Relaxed structures from a DFT study of Ni(CO)4 adsorbed on bare Cu(111)

They can include metastable forms and reference structures, such as a clean host or a free molecule. Learned potentials proposed many of the starting structures, and made any amorphous part.

A slab (4 C, 64 Cu, 1 Ni and 4 O atoms), relaxed in r2SCAN+rVV10 with the first 32 atoms held:
73
Lattice="10.07 0 0 -5.035 8.7209 0 0 0 27" pbc="T T F"
Cu 0 1.454 5
Cu 2.518 1.454 5
Cu 5.035 1.454 5
Cu 7.553 1.454 5
Cu -1.259 3.634 5
Cu 1.259 3.634 5
Cu 3.776 3.634 5
Cu 6.294 3.634 5
Cu -2.518 5.814 5
Cu 0 5.814 5
Cu 2.518 5.814 5
Cu 5.035 5.814 5
Cu -3.776 7.994 5
Cu -1.259 7.994 5
Cu 1.259 7.994 5
Cu 3.776 7.994 5
Cu 1.259 0.727 7.056
Cu 3.776 0.727 7.056
Cu 6.294 0.727 7.056
Cu 8.811 0.727 7.056
Cu 0 2.907 7.056
Cu 2.518 2.907 7.056
Cu 5.035 2.907 7.056
Cu 7.553 2.907 7.056
Cu -1.259 5.087 7.056
Cu 1.259 5.087 7.056
Cu 3.776 5.087 7.056
Cu 6.294 5.087 7.056
Cu -2.518 7.267 7.056
Cu 0 7.267 7.056
Cu 2.518 7.267 7.056
Cu 5.035 7.267 7.056
Cu 2.483 0.016 9.091
Cu 5.004 0.018 9.081
Cu 7.514 0.025 9.086
Cu 10.028 0.016 9.08
Cu 1.221 2.202 9.09
Cu 3.745 2.202 9.091
Cu 6.26 2.218 9.108
Cu 8.769 2.22 9.108
Cu -0.055 4.377 9.107
Cu 2.483 4.389 9.08
Cu 5.018 4.375 9.111
Cu 6.272 6.549 9.111
Cu -1.308 6.552 9.107
Cu 1.219 6.562 9.086
Cu 3.74 6.562 9.085
Cu 7.513 4.384 9.192
Cu -0.041 1.458 11.1
Cu 2.467 1.483 11.114
Cu 4.971 1.46 11.102
Cu 7.498 1.452 11.11
Cu 1.235 3.667 11.1
Cu 3.696 3.664 11.103
Cu -0.025 5.863 11.108
Cu 2.463 5.851 11.122
Cu 4.952 5.862 11.106
Cu -3.843 8.05 11.102
Cu -1.295 8.048 11.102
Cu 1.21 8.023 11.122
Cu 3.717 8.023 11.122
Cu -1.262 3.636 11.235
Cu 6.19 3.636 11.24
Cu -2.571 5.906 11.236
C -0.88 3.426 13.144
C 5.804 3.474 13.147
C -2.595 6.337 13.136
Ni 7.517 4.39 13.268
O -0.094 2.976 13.869
O 5.008 3.082 13.895
O -2.633 7.22 13.888
C 7.526 4.398 15.039
O -2.543 4.408 16.174

A slab (4 C, 64 Cu, 1 Ni and 4 O atoms), relaxed in r2SCAN+rVV10 with the first 32 atoms held:
73
Lattice="10.07 0 0 -5.035 8.7209 0 0 0 27" pbc="T T F"
Cu 0 1.454 5
Cu 2.518 1.454 5
Cu 5.035 1.454 5
Cu 7.553 1.454 5
Cu -1.259 3.634 5
Cu 1.259 3.634 5
Cu 3.776 3.634 5
Cu 6.294 3.634 5
Cu -2.518 5.814 5
Cu 0 5.814 5
Cu 2.518 5.814 5
Cu 5.035 5.814 5
Cu -3.776 7.994 5
Cu -1.259 7.994 5
Cu 1.259 7.994 5
Cu 3.776 7.994 5
Cu 1.259 0.727 7.056
Cu 3.776 0.727 7.056
Cu 6.294 0.727 7.056
Cu 8.811 0.727 7.056
Cu 0 2.907 7.056
Cu 2.518 2.907 7.056
Cu 5.035 2.907 7.056
Cu 7.553 2.907 7.056
Cu -1.259 5.087 7.056
Cu 1.259 5.087 7.056
Cu 3.776 5.087 7.056
Cu 6.294 5.087 7.056
Cu -2.518 7.267 7.056
Cu 0 7.267 7.056
Cu 2.518 7.267 7.056
Cu 5.035 7.267 7.056
Cu 2.476 0.04 9.106
Cu 4.998 0.023 9.089
Cu 7.521 0.023 9.091
Cu 10.036 0.039 9.108
Cu 3.721 2.197 9.108
Cu 6.26 2.209 9.08
Cu 8.794 2.195 9.113
Cu -0.021 4.37 9.109
Cu 2.469 4.372 9.107
Cu 4.994 4.382 9.088
Cu 7.516 4.382 9.085
Cu -1.301 6.558 9.08
Cu 1.225 6.558 9.091
Cu 3.746 6.56 9.081
Cu 6.255 6.565 9.085
Cu 1.219 2.203 9.192
Cu 5.012 1.488 11.101
Cu 7.472 1.484 11.104
Cu -1.343 3.683 11.104
Cu 3.75 3.682 11.113
Cu 6.239 3.672 11.123
Cu -2.577 5.843 11.12
Cu 4.986 5.843 11.123
Cu -0.065 5.87 11.101
Cu 2.482 5.869 11.101
Cu -3.832 7.992 11.106
Cu -1.299 8.001 11.099
Cu 1.209 8.025 11.114
Cu 3.713 8.003 11.103
Cu -0.106 1.457 11.245
Cu 2.515 1.458 11.233
Cu 1.208 3.726 11.232
C 2.848 1.159 13.139
C 1.118 4.166 13.127
C -0.467 1.289 13.158
Ni 1.238 2.225 13.267
O 3.592 0.64 13.863
O 8.823 0.89 13.918
O 1.029 5.053 13.87
C 1.278 2.261 15.036
O 1.299 2.294 16.171

A slab (4 C, 64 Cu, 1 Ni and 4 O atoms), relaxed in r2SCAN+rVV10 with the first 32 atoms held:
73
Lattice="10.07 0 0 -5.035 8.7209 0 0 0 27" pbc="T T F"
Cu 0 1.454 5
Cu 2.518 1.454 5
Cu 5.035 1.454 5
Cu 7.553 1.454 5
Cu -1.259 3.634 5
Cu 1.259 3.634 5
Cu 3.776 3.634 5
Cu 6.294 3.634 5
Cu -2.518 5.814 5
Cu 0 5.814 5
Cu 2.518 5.814 5
Cu 5.035 5.814 5
Cu -3.776 7.994 5
Cu -1.259 7.994 5
Cu 1.259 7.994 5
Cu 3.776 7.994 5
Cu 1.259 0.727 7.056
Cu 3.776 0.727 7.056
Cu 6.294 0.727 7.056
Cu 8.811 0.727 7.056
Cu 0 2.907 7.056
Cu 2.518 2.907 7.056
Cu 5.035 2.907 7.056
Cu 7.553 2.907 7.056
Cu -1.259 5.087 7.056
Cu 1.259 5.087 7.056
Cu 3.776 5.087 7.056
Cu 6.294 5.087 7.056
Cu -2.518 7.267 7.056
Cu 0 7.267 7.056
Cu 2.518 7.267 7.056
Cu 5.035 7.267 7.056
Cu 2.482 0.02 9.094
Cu 5.002 0.024 9.092
Cu 7.514 0.037 9.105
Cu 10.032 0.023 9.088
Cu 1.219 2.201 9.088
Cu 3.747 2.2 9.089
Cu 6.274 2.209 9.143
Cu 8.758 2.21 9.14
Cu -0.052 4.375 9.105
Cu 2.481 4.384 9.076
Cu 5.015 4.372 9.108
Cu 7.518 4.363 9.144
Cu -1.296 6.557 9.092
Cu 1.223 6.561 9.079
Cu 3.737 6.56 9.076
Cu 6.262 6.556 9.089
Cu -0.017 1.462 11.107
Cu 2.466 1.475 11.129
Cu 4.948 1.462 11.113
Cu 1.232 3.659 11.098
Cu 3.695 3.657 11.1
Cu 2.463 5.845 11.099
Cu -2.568 5.884 11.114
Cu -0.047 5.87 11.1
Cu 4.974 5.872 11.101
Cu -3.821 8.027 11.129
Cu -1.317 8.027 11.13
Cu 1.186 8.005 11.099
Cu 3.74 8.004 11.097
Cu 7.498 1.428 11.233
Cu -1.264 3.691 11.235
Cu 6.193 3.691 11.236
C 7.523 0.987 13.132
C -0.857 3.861 13.136
C 5.827 3.911 13.145
Ni 7.499 2.936 13.262
O 7.55 0.105 13.886
O -0.069 4.258 13.888
O 5.052 4.367 13.877
C 7.499 2.932 15.033
O 7.503 2.926 16.168

A slab (4 C, 64 Cu, 1 Ni and 4 O atoms), relaxed in r2SCAN+rVV10 with the first 32 atoms held:
73
Lattice="10.07 0 0 -5.035 8.7209 0 0 0 27" pbc="T T F"
Cu 0 1.454 5
Cu 2.518 1.454 5
Cu 5.035 1.454 5
Cu 7.553 1.454 5
Cu -1.259 3.634 5
Cu 1.259 3.634 5
Cu 3.776 3.634 5
Cu 6.294 3.634 5
Cu -2.518 5.814 5
Cu 0 5.814 5
Cu 2.518 5.814 5
Cu 5.035 5.814 5
Cu -3.776 7.994 5
Cu -1.259 7.994 5
Cu 1.259 7.994 5
Cu 3.776 7.994 5
Cu 1.259 0.727 7.056
Cu 3.776 0.727 7.056
Cu 6.294 0.727 7.056
Cu 8.811 0.727 7.056
Cu 0 2.907 7.056
Cu 2.518 2.907 7.056
Cu 5.035 2.907 7.056
Cu 7.553 2.907 7.056
Cu -1.259 5.087 7.056
Cu 1.259 5.087 7.056
Cu 3.776 5.087 7.056
Cu 6.294 5.087 7.056
Cu -2.518 7.267 7.056
Cu 0 7.267 7.056
Cu 2.518 7.267 7.056
Cu 5.035 7.267 7.056
Cu 2.48 0.023 9.096
Cu 4.998 0.021 9.098
Cu 7.515 0.022 9.098
Cu 10.032 0.021 9.097
Cu 1.222 2.201 9.096
Cu 3.738 2.201 9.096
Cu 6.256 2.201 9.097
Cu 8.774 2.201 9.097
Cu -0.037 4.382 9.097
Cu 2.48 4.382 9.097
Cu 4.997 4.382 9.096
Cu 7.515 4.382 9.097
Cu -1.296 6.563 9.097
Cu 1.221 6.562 9.098
Cu 3.739 6.562 9.098
Cu 6.256 6.563 9.097
Cu -0.045 1.48 11.127
Cu 2.47 1.481 11.131
Cu 4.985 1.48 11.126
Cu 7.505 1.483 11.124
Cu -1.306 3.661 11.124
Cu 1.213 3.659 11.127
Cu 3.727 3.659 11.126
Cu 6.245 3.661 11.124
Cu -2.566 5.842 11.124
Cu -0.049 5.84 11.124
Cu 2.47 5.841 11.129
Cu 4.989 5.84 11.124
Cu -3.823 8.023 11.126
Cu -1.307 8.024 11.126
Cu 1.211 8.021 11.128
Cu 3.729 8.022 11.128
O 7.496 1.43 14.202
O -0.022 5.887 14.205
O 4.904 5.873 14.218
C 7.488 0.312 14.424
C 0.946 6.446 14.426
C 3.937 6.436 14.432
Ni 2.444 7.306 14.931
C 2.441 7.31 16.728
O 2.441 7.312 17.866

A slab (4 C, 64 Cu, 1 Ni and 4 O atoms), relaxed in rev-vdW-DF2 with the first 32 atoms held:
73
Lattice="10.204 0 0 -5.102 8.8369 0 0 0 27.3591" pbc="T T F"
Cu 0 1.473 5.066
Cu 2.551 1.473 5.066
Cu 5.102 1.473 5.066
Cu 7.653 1.473 5.066
Cu -1.276 3.682 5.066
Cu 1.276 3.682 5.066
Cu 3.826 3.682 5.066
Cu 6.378 3.682 5.066
Cu -2.551 5.891 5.066
Cu 0 5.891 5.066
Cu 2.551 5.891 5.066
Cu 5.102 5.891 5.066
Cu -3.826 8.1 5.066
Cu -1.276 8.1 5.066
Cu 1.276 8.1 5.066
Cu 3.826 8.1 5.066
Cu 1.276 0.737 7.15
Cu 3.826 0.737 7.15
Cu 6.378 0.737 7.15
Cu 8.928 0.737 7.15
Cu 0 2.946 7.15
Cu 2.551 2.946 7.15
Cu 5.102 2.946 7.15
Cu 7.653 2.946 7.15
Cu -1.276 5.155 7.15
Cu 1.276 5.155 7.15
Cu 3.826 5.155 7.15
Cu 6.378 5.155 7.15
Cu -2.551 7.364 7.15
Cu 0 7.364 7.15
Cu 2.552 7.364 7.15
Cu 5.102 7.364 7.15
Cu 2.517 0.016 9.206
Cu 5.072 0.016 9.196
Cu 7.615 0.023 9.204
Cu 10.162 0.014 9.194
Cu 1.239 2.229 9.204
Cu 3.795 2.23 9.206
Cu 6.345 2.249 9.228
Cu 8.886 2.251 9.228
Cu -0.058 4.434 9.227
Cu 2.517 4.447 9.194
Cu 5.088 4.432 9.23
Cu -1.327 6.635 9.228
Cu 1.237 6.649 9.202
Cu 3.791 6.649 9.201
Cu 6.36 6.632 9.233
Cu 7.614 4.441 9.324
Cu -0.038 1.473 11.24
Cu 5.039 1.475 11.241
Cu 1.254 3.713 11.238
Cu 3.747 3.71 11.239
Cu 5.02 5.939 11.249
Cu -3.891 8.154 11.243
Cu -1.311 8.152 11.242
Cu 2.502 1.5 11.259
Cu 7.599 1.47 11.256
Cu -0.023 5.939 11.251
Cu 2.499 5.927 11.268
Cu 1.229 8.127 11.27
Cu 3.769 8.128 11.27
Cu -1.274 3.679 11.393
Cu 6.272 3.68 11.395
Cu -2.603 5.984 11.404
C -0.879 3.511 13.328
C 5.875 3.537 13.323
C -2.62 6.37 13.346
Ni 7.612 4.422 13.462
O -0.065 3.094 14.053
O 5.057 3.156 14.064
O -2.649 7.262 14.097
C 7.611 4.379 15.246
O 7.605 4.351 16.389

A slab (4 C, 64 Cu, 1 Ni and 4 O atoms), relaxed in vdW-DF2 with the first 32 atoms held:
73
Lattice="10.6168 0 0 -5.3084 9.1944 0 0 0 28.4661" pbc="T T F"
Cu 0 1.533 5.271
Cu 2.655 1.533 5.271
Cu 5.308 1.533 5.271
Cu 7.963 1.533 5.271
Cu -1.327 3.831 5.271
Cu 1.327 3.831 5.271
Cu 3.981 3.831 5.271
Cu 6.636 3.831 5.271
Cu -2.655 6.13 5.271
Cu 0 6.13 5.271
Cu 2.655 6.13 5.271
Cu 5.308 6.13 5.271
Cu -3.981 8.428 5.271
Cu -1.327 8.428 5.271
Cu 1.327 8.428 5.271
Cu 3.981 8.428 5.271
Cu 1.327 0.766 7.439
Cu 3.981 0.766 7.439
Cu 6.636 0.766 7.439
Cu 9.289 0.766 7.439
Cu 0 3.065 7.439
Cu 2.655 3.065 7.439
Cu 5.308 3.065 7.439
Cu 7.963 3.065 7.439
Cu -1.327 5.363 7.439
Cu 1.327 5.363 7.439
Cu 3.981 5.363 7.439
Cu 6.636 5.363 7.439
Cu -2.655 7.662 7.439
Cu 0 7.662 7.439
Cu 2.655 7.662 7.439
Cu 5.308 7.662 7.439
Cu 2.631 0.013 9.589
Cu 5.286 0.012 9.588
Cu 7.94 0.011 9.587
Cu 10.594 0.012 9.588
Cu 1.305 2.312 9.588
Cu 3.958 2.312 9.588
Cu 6.612 2.311 9.585
Cu 9.268 2.311 9.584
Cu -0.021 4.611 9.587
Cu 2.632 4.611 9.589
Cu 5.284 4.611 9.587
Cu 7.94 4.611 9.586
Cu -1.349 6.909 9.588
Cu 1.305 6.908 9.588
Cu 3.958 6.908 9.589
Cu 6.612 6.909 9.589
Cu -0.022 1.544 11.736
Cu 2.632 1.546 11.742
Cu 5.286 1.545 11.737
Cu 7.941 1.546 11.736
Cu -1.35 3.843 11.736
Cu 1.304 3.845 11.743
Cu 3.959 3.844 11.745
Cu 6.613 3.843 11.735
Cu -2.677 6.143 11.738
Cu -0.022 6.141 11.744
Cu 2.632 6.142 11.746
Cu 5.285 6.142 11.743
Cu -4.004 8.441 11.743
Cu -1.349 8.44 11.742
Cu 1.306 8.44 11.742
Cu 3.958 8.441 11.743
O 5.685 1.354 15.17
O 0.019 1.669 15.164
O -2.724 5.799 15.178
C 6.6 1.961 15.501
C -0.964 2.155 15.498
C -2.657 4.702 15.507
Ni 8.071 2.938 16.092
C 8.075 2.929 17.954
O 8.08 2.921 19.101

The free adsorbate (4 C, 1 Ni and 4 O atoms), relaxed in rev-vdW-DF2:
9
pbc="F F F"
Ni 0 0 -0.001
C -0.246 -1.289 -1.247
O -0.402 -2.105 -2.038
C -1.592 0.759 0.406
O -2.601 1.238 0.664
C 0.715 -0.731 1.493
O 1.166 -1.192 2.441
C 1.124 1.261 -0.653
O 1.836 2.058 -1.067

The free adsorbate (4 C, 1 Ni and 4 O atoms), relaxed in vdW-DF2:
9
pbc="F F F"
Ni 0 0.001 0
C -0.253 -1.325 -1.28
O -0.408 -2.143 -2.068
C -1.637 0.782 0.416
O -2.646 1.263 0.672
C 0.736 -0.752 1.534
O 1.189 -1.217 2.479
C 1.154 1.297 -0.67
O 1.866 2.096 -1.083
